Relaxed surfaces of BGaS2 (P63mc)

Miller indices refer to the conventional cell with roughly a = 3.2 Å, c = 14.6 Å. A slab's termination, or an adsorbate's site, needn't be the most stable one. Unless it was free, the lattice is the bulk crystal's, which may come from another functional.

A (0001) slab (2 B, 2 Ga and 4 S atoms), relaxed in r2SCAN+rVV10 with the first 4 atoms held:
8
Lattice="3.2803 0 0 -1.6402 2.8408 0 0 0 25.428" pbc="T T F"
Ga 0 1.894 9.847
S 1.64 0.947 11.062
S 0 1.894 14.366
B 1.64 0.947 15.158
S 1.64 0.947 6.965
B 0 1.894 7.76
Ga 1.64 0.947 17.245
S 0 1.894 18.453

A (11-20) slab (14 B, 14 Ga and 28 S atoms), relaxed in r2SCAN+rVV10 with the first 24 atoms held:
56
Lattice="5.6817 0 0 0 14.7913 0 0 0 23.781" pbc="T T F"
S 3.788 1.892 10.25
B 1.894 2.684 10.25
Ga 1.894 4.768 10.25
S 3.788 5.984 10.25
S 1.894 9.287 10.25
B 3.788 10.08 10.25
Ga 3.788 12.164 10.25
S 1.894 13.38 10.25
S 0.947 1.892 11.89
B 4.735 2.684 11.89
Ga 4.735 4.768 11.89
S 0.947 5.984 11.89
S 4.735 9.287 11.89
B 0.947 10.08 11.89
Ga 0.947 12.164 11.89
S 4.735 13.38 11.89
S 3.788 1.892 13.531
B 1.894 2.684 13.531
Ga 1.894 4.768 13.531
S 3.788 5.984 13.531
S 1.894 9.287 13.531
B 3.788 10.08 13.531
Ga 3.788 12.164 13.531
S 1.894 13.38 13.531
S 3.943 5.594 6.376
S 1.739 12.99 6.376
Ga 2.159 4.597 7.063
Ga 3.522 11.993 7.063
S 3.642 1.631 7.363
S 2.039 9.027 7.363
B 2.134 2.597 7.594
B 3.548 9.993 7.594
Ga 4.687 4.772 8.411
S 0.957 5.933 8.417
Ga 0.994 12.168 8.411
S 4.725 13.329 8.417
S 0.852 1.81 8.737
B 4.657 2.667 8.668
S 4.83 9.206 8.737
B 1.025 10.062 8.668
S 0.852 1.81 15.044
S 4.83 9.206 15.044
B 4.657 2.667 15.113
B 1.025 10.062 15.113
Ga 4.687 4.772 15.37
S 0.957 5.933 15.364
Ga 0.994 12.168 15.37
S 4.725 13.329 15.364
B 2.134 2.597 16.187
B 3.548 9.993 16.187
S 3.642 1.631 16.418
S 2.039 9.027 16.418
Ga 2.159 4.597 16.718
Ga 3.522 11.993 16.718
S 3.943 5.594 17.405
S 1.739 12.99 17.405

A (11-24) slab (16 B, 16 Ga and 32 S atoms), relaxed in r2SCAN+rVV10 with the first 24 atoms held:
64
Lattice="5.6817 0 0 0 16.181 0 0 0 26.0943" pbc="T T F"
Ga 1.894 1.699 11.135
Ga 3.788 9.789 11.135
S 4.735 6.495 11.468
S 0.947 14.585 11.468
S 3.788 2.81 11.628
S 1.894 10.901 11.628
B 0.947 7.219 11.789
B 4.735 15.31 11.789
Ga 4.735 1.034 12.634
Ga 0.947 9.124 12.634
S 1.894 5.83 12.967
S 3.788 13.92 12.967
S 0.947 2.145 13.127
S 4.735 10.236 13.127
B 3.788 6.554 13.288
B 1.894 14.645 13.288
Ga 1.894 0.369 14.134
Ga 3.788 8.459 14.134
S 4.735 5.165 14.466
S 0.947 13.255 14.466
S 3.788 1.48 14.626
S 1.894 9.571 14.626
B 0.947 5.889 14.788
B 4.735 13.979 14.788
S 2.038 7.893 7.325
S 3.643 15.983 7.325
B 2.128 0.625 7.884
S 3.941 3.857 7.859
B 3.554 8.716 7.884
S 1.741 11.948 7.859
Ga 2.157 2.681 8.125
Ga 3.525 10.772 8.125
S 4.836 7.567 8.626
S 0.846 15.657 8.626
B 4.657 0.291 8.912
B 1.025 8.382 8.912
Ga 4.685 2.357 9.463
Ga 0.997 10.447 9.463
S 0.958 3.46 9.865
S 4.723 11.55 9.865
S 1.908 7.073 10.121
S 3.773 15.163 10.121
B 3.788 7.813 10.39
B 1.894 15.904 10.39
S 1.967 4.398 15.77
Ga 0.979 7.781 15.76
S 3.715 12.489 15.77
Ga 4.703 15.872 15.76
B 3.816 5.13 16.224
B 1.866 13.221 16.224
S 1.021 0.614 16.275
S 4.661 8.704 16.275
S 4.869 3.651 16.929
S 0.813 11.742 16.929
B 0.698 4.622 17.143
B 4.984 12.712 17.143
Ga 3.766 6.862 17.415
Ga 1.915 14.953 17.415
S 1.855 8.003 17.929
S 3.827 16.094 17.929
Ga 0.658 6.176 18.509
Ga 5.024 14.266 18.509
S 4.548 6.708 19.577
S 1.134 14.799 19.577

A (10-13) slab (20 B, 20 Ga and 40 S atoms), relaxed in r2SCAN+rVV10 with the first 32 atoms held:
80
Lattice="6.5607 0 0 1.6402 17.0709 0 0 0 26.2474" pbc="T T F"
B 3.28 4.952 10.852
B 6.561 4.952 10.852
B 3.28 13.251 11.263
B 6.561 13.251 11.263
S 3.28 17.056 11.269
S 6.561 17.056 11.269
S 1.64 8.284 11.679
S 4.92 8.284 11.679
S 1.64 12.091 11.688
S 4.92 12.091 11.688
Ga 3.28 6.758 11.893
Ga 6.561 6.758 11.893
S 3.28 3.32 12.098
S 6.561 3.32 12.098
Ga 3.28 15.057 12.303
Ga 6.561 15.057 12.303
B 1.64 3.533 13.314
B 4.92 3.533 13.314
B 1.64 11.832 13.724
B 4.92 11.832 13.724
S 1.64 15.637 13.731
S 4.92 15.637 13.731
S 3.28 6.865 14.141
S 6.561 6.865 14.141
S 3.28 10.673 14.149
S 6.561 10.673 14.149
Ga 1.64 5.339 14.354
Ga 4.92 5.339 14.354
S 1.64 1.901 14.559
S 4.92 1.901 14.559
Ga 1.64 13.638 14.765
Ga 4.92 13.638 14.765
S 3.282 14.632 5.435
S 6.562 15.874 5.818
Ga 4.846 8.875 6.581
Ga 1.644 14.868 6.862
Ga 4.919 14.869 6.863
S 3.295 6.11 7.445
S 6.55 6.099 7.444
B 1.639 6.213 8.484
B 4.925 6.189 8.503
S 3.31 9.616 8.626
S 6.521 9.609 8.598
B 1.65 14.412 8.888
B 4.912 14.411 8.888
Ga 1.632 8.264 9.253
S 3.28 13.355 9.338
S 6.561 13.368 9.333
Ga 4.924 8.259 9.408
S 1.642 4.71 9.74
S 4.92 4.695 9.751
Ga 1.64 16.129 10.028
Ga 4.921 16.128 10.028
B 3.248 1.864 15.678
B 6.568 2.006 15.787
B 3.28 10.368 16.027
B 6.561 10.366 16.027
S 3.279 14.069 16.324
S 6.562 14.064 16.322
S 1.641 9.327 16.499
S 4.92 9.327 16.499
S 3.322 0.152 16.669
S 0.055 0.369 16.693
S 1.621 5.295 16.711
S 5.037 5.286 16.702
Ga 6.618 3.632 17.117
Ga 3.33 4.018 17.197
Ga 3.281 11.987 17.314
Ga 6.561 11.985 17.313
B 2.971 1.875 17.4
B 1.678 0.737 17.459
B 1.641 9.675 18.488
B 4.921 9.675 18.488
S 1.641 11.63 18.833
S 4.921 11.63 18.834
S 3.716 2.63 18.951
S 3.281 8.849 19.171
S 6.561 8.849 19.171
Ga 1.47 1.702 19.267
S 6.769 3.507 19.378
